Relaxed structures: I41/amd ScPO4(110) on C2/m Ga2O3(100)

2 cells of ScPO4(110) on 3 of Ga2O3(100), with [001] along [001]; the film is strained by +0.2% and −1.7% in the plane and +1.2% along its normal. The learned potential PET-MAD placed the film on the substrate, for up to three pairs of terminations. DFT then relaxed up to 6 Å on each side of the interface, with the rest of the substrate held and the rest of the film rigid, and the same atoms of each slab alone.

The interface (48 Ga, 136 O, 16 P and 16 Sc atoms), relaxed in r2SCAN+rVV10:
216
Lattice="0 5.807 0 -9.119 0 0 0 0 56" pbc="T T F"
O -7.601 1.219 7.053
O -4.562 1.219 7.053
O -1.522 1.219 7.053
O -7.599 4.522 7.071
O -4.56 4.522 7.071
O -1.52 4.522 7.071
Ga -6.081 5.777 7.33
Ga -3.042 5.777 7.33
Ga -0.002 5.777 7.33
Ga -7.6 2.866 7.931
Ga -4.56 2.866 7.931
Ga -1.52 2.866 7.931
O -6.08 2.854 8.992
O -3.04 2.854 8.992
O -0.001 2.854 8.992
O -6.079 5.8 9.221
O -3.04 5.8 9.221
O 0 5.8 9.221
Ga -7.599 5.769 10.235
Ga -4.559 5.769 10.235
Ga -1.52 5.769 10.235
Ga -6.081 2.958 10.941
Ga -3.042 2.958 10.941
Ga -0.002 2.958 10.941
O -7.6 1.573 11.146
O -4.561 1.573 11.146
O -1.521 1.573 11.146
O -7.601 4.153 11.076
O -4.561 4.153 11.076
O -1.522 4.153 11.076
O -6.079 2.749 12.965
O -3.04 2.749 12.965
O 0 2.749 12.965
O -6.079 0.141 13.053
O -3.04 0.141 13.053
O 0 0.141 13.053
Ga -7.599 1.353 13.133
Ga -4.559 1.353 13.133
Ga -1.52 1.353 13.133
Ga -6.079 4.341 13.94
Ga -3.04 4.341 13.94
Ga 0 4.341 13.94
O -7.599 4.299 14.979
O -4.559 4.299 14.979
O -1.52 4.299 14.979
O -7.599 1.485 15.063
O -4.559 1.485 15.063
O -1.52 1.485 15.063
Ga -6.079 1.442 16.102
Ga -3.04 1.442 16.102
Ga 0 1.442 16.102
Ga -7.599 4.431 16.909
Ga -4.559 4.431 16.909
Ga -1.52 4.431 16.909
O -6.079 5.643 16.989
O -3.04 5.643 16.989
O 0 5.643 16.989
O -6.079 3.035 17.077
O -3.04 3.035 17.077
O 0 3.035 17.077
O -7.599 4.206 18.906
O -4.559 4.206 18.906
O -1.52 4.206 18.906
O -7.599 1.599 18.994
O -4.559 1.599 18.994
O -1.52 1.599 18.994
Ga -6.079 2.811 19.074
Ga -3.04 2.811 19.074
Ga 0 2.811 19.074
Ga -7.599 5.799 19.882
Ga -4.559 5.799 19.882
Ga -1.52 5.799 19.882
O -6.079 5.756 20.921
O -3.04 5.756 20.921
O 0 5.756 20.921
O -6.079 2.943 21.004
O -3.04 2.943 21.004
O 0 2.943 21.004
Ga -7.599 2.9 22.043
Ga -4.559 2.9 22.043
Ga -1.52 2.9 22.043
Ga -6.079 0.081 22.851
Ga -3.04 0.081 22.851
Ga 0 0.081 22.851
O -7.599 1.293 22.931
O -4.559 1.293 22.931
O -1.52 1.293 22.931
O -7.599 4.492 23.019
O -4.559 4.492 23.019
O -1.52 4.492 23.019
O -9.112 5.654 24.834
O -6.083 5.669 24.847
O -3.041 5.672 24.837
O -6.07 3.087 24.935
O -3.043 3.088 24.896
O 0 3.071 24.908
Ga -7.604 4.271 25.023
Ga -4.551 4.292 25.025
Ga -1.518 4.275 25.032
Ga -9.093 1.451 25.754
Ga -6.076 1.468 25.785
Ga -3.065 1.484 25.752
O -1.52 1.431 26.721
O -4.561 1.407 26.803
O -7.593 1.468 26.802
O -7.63 4.374 26.967
O -4.521 4.397 26.968
O -1.518 4.38 26.984
Ga -6.076 4.37 27.955
Ga -0.011 4.348 28.056
Ga -3.023 4.395 28.06
Ga -1.514 1.467 28.588
O -0.036 0.275 28.689
Ga -7.562 1.4 28.729
Ga -4.591 1.521 28.73
O -3.002 2.65 28.663
O -6.016 0.16 28.886
O -6.135 2.762 28.869
O -3.036 0.161 29.126
O -9.118 2.766 29.097
O -7.638 1.129 30.773
O -4.491 1.807 30.773
O -2.934 3.945 30.866
O -0.053 4.781 30.878
P -8.367 0.04 31.604
P -3.743 2.887 31.597
Sc -8.409 2.982 31.638
Sc -3.695 5.753 31.616
O -2.874 1.92 32.446
O -4.687 3.832 32.398
O -7.412 4.908 32.398
O -0.111 1.002 32.463
O -5.189 0.489 33.102
O -6.912 2.441 33.101
O -0.64 3.396 33.162
O -2.347 5.337 33.154
P -6.051 1.464 33.928
Sc -6.051 4.369 33.947
Sc -1.497 1.463 33.991
P -1.497 4.368 33.986
O -6.887 0.487 34.776
O -5.22 2.442 34.777
O -2.333 3.387 34.814
O -0.667 5.347 34.821
O -2.942 0.996 35.474
O -0.051 1.932 35.477
O -7.508 3.896 35.461
O -4.604 4.84 35.464
Sc -8.334 0.012 36.307
P -3.775 0.013 36.31
P -8.334 2.916 36.31
Sc -3.775 2.915 36.307
O -4.622 0.982 37.144
O -7.484 1.947 37.141
O -0.063 3.886 37.144
O -2.925 4.851 37.141
O -0.646 0.494 37.824
O -2.34 2.434 37.819
O -5.205 3.398 37.824
O -6.9 5.338 37.819
Sc -6.053 1.465 38.657
P -1.495 1.465 38.655
P -6.055 4.368 38.655
Sc -1.494 4.368 38.657
O -2.336 0.493 39.491
O -0.657 2.438 39.493
O -6.895 3.396 39.491
O -5.217 5.341 39.493
O -7.497 0.987 40.166
O -4.613 1.943 40.167
O -2.938 3.89 40.166
O -0.053 4.846 40.167
P -8.334 0.013 41.004
Sc -3.775 0.012 41.001
Sc -8.334 2.915 41.001
P -3.775 2.916 41.004
O -0.063 0.982 41.838
O -2.925 1.947 41.835
O -4.622 3.886 41.838
O -7.484 4.851 41.835
O -5.205 0.494 42.518
O -6.9 2.434 42.513
O -0.646 3.398 42.518
O -2.34 5.338 42.513
P -6.055 1.465 43.349
P -1.495 4.368 43.349
Sc -1.494 1.465 43.35
Sc -6.053 4.368 43.35
O -6.884 0.485 44.193
O -5.228 2.445 44.194
O -2.324 3.388 44.193
O -0.669 5.348 44.194
O -2.952 0.997 44.844
O -0.042 1.931 44.848
O -7.512 3.901 44.844
O -4.601 4.835 44.848
Sc -8.334 0.012 45.723
P -3.776 0.013 45.676
P -8.335 2.917 45.676
Sc -3.774 2.916 45.723
O -4.639 0.971 46.512
O -7.467 1.961 46.51
O -0.08 3.874 46.512
O -2.908 4.865 46.51
O -0.565 0.552 47.265
O -2.422 2.376 47.26
O -5.125 3.455 47.265
O -6.981 5.279 47.26
Sc -6.055 1.463 47.932
Sc -1.496 4.366 47.932
P -1.495 1.465 48.157
P -6.054 4.368 48.157
O -2.177 0.341 48.945
O -0.817 2.592 48.945
O -6.736 3.244 48.945
O -5.377 5.495 48.945

The strained slab of I41/amd ScPO4(110) alone (64 O, 16 P and 16 Sc atoms), relaxed in r2SCAN+rVV10:
96
Lattice="0 5.807 0 -9.119 0 0 0 0 32" pbc="T T F"
O -7.651 1.14 6.888
O -4.454 1.792 6.889
O -3.092 4.044 6.888
O -9.014 4.696 6.889
P -8.332 0.014 7.679
P -3.772 2.918 7.679
Sc -3.772 0.014 7.888
Sc -8.332 2.917 7.888
O -0.143 0.923 8.569
O -2.841 2.009 8.568
O -4.703 3.826 8.569
O -7.401 4.913 8.568
O -5.186 0.505 9.323
O -6.918 2.427 9.322
O -0.627 3.408 9.323
O -2.358 5.331 9.322
Sc -1.493 1.466 10.117
Sc -6.052 4.37 10.117
P -6.052 1.466 10.154
P -1.493 4.37 10.154
O -6.88 0.481 10.984
O -5.226 2.451 10.986
O -2.32 3.385 10.984
O -0.666 5.354 10.986
O -2.944 0.996 11.635
O -0.043 1.936 11.638
O -7.504 3.9 11.635
O -4.602 4.84 11.638
Sc -8.332 0.014 12.479
P -3.772 0.015 12.481
P -8.332 2.918 12.481
Sc -3.772 2.917 12.479
O -4.62 0.984 13.315
O -7.482 1.949 13.313
O -0.06 3.887 13.315
O -2.922 4.853 13.313
O -0.644 0.496 13.996
O -2.338 2.436 13.99
O -5.203 3.4 13.996
O -6.897 5.339 13.99
Sc -6.05 1.467 14.828
P -1.493 1.467 14.826
P -6.052 4.37 14.826
Sc -1.491 4.37 14.828
O -2.333 0.495 15.662
O -0.655 2.439 15.664
O -6.893 3.398 15.662
O -5.214 5.343 15.664
O -7.495 0.988 16.337
O -4.61 1.945 16.338
O -2.935 3.892 16.337
O -0.051 4.848 16.338
P -8.332 0.015 17.175
Sc -3.772 0.014 17.172
Sc -8.332 2.917 17.172
P -3.772 2.918 17.175
O -0.06 0.984 18.009
O -2.922 1.949 18.007
O -4.62 3.887 18.009
O -7.482 4.853 18.007
O -5.203 0.496 18.69
O -6.897 2.436 18.684
O -0.644 3.4 18.69
O -2.338 5.339 18.684
P -6.052 1.467 19.52
Sc -1.491 1.467 19.522
Sc -6.05 4.37 19.522
P -1.493 4.37 19.52
O -6.881 0.487 20.365
O -5.226 2.447 20.366
O -2.321 3.39 20.365
O -0.666 5.35 20.366
O -2.95 0.999 21.016
O -0.039 1.933 21.02
O -7.509 3.903 21.016
O -4.599 4.837 21.02
P -3.773 0.015 21.847
P -8.332 2.919 21.847
Sc -8.331 0.014 21.895
Sc -3.772 2.918 21.895
O -4.637 0.972 22.683
O -7.465 1.963 22.681
O -0.077 3.876 22.683
O -2.905 4.867 22.681
O -0.563 0.554 23.437
O -2.419 2.378 23.431
O -5.122 3.457 23.437
O -6.979 5.281 23.431
Sc -6.053 1.465 24.103
Sc -1.493 4.368 24.103
P -1.492 1.467 24.329
P -6.052 4.37 24.329
O -2.174 0.342 25.116
O -0.815 2.594 25.116
O -6.734 3.246 25.116
O -5.374 5.497 25.116
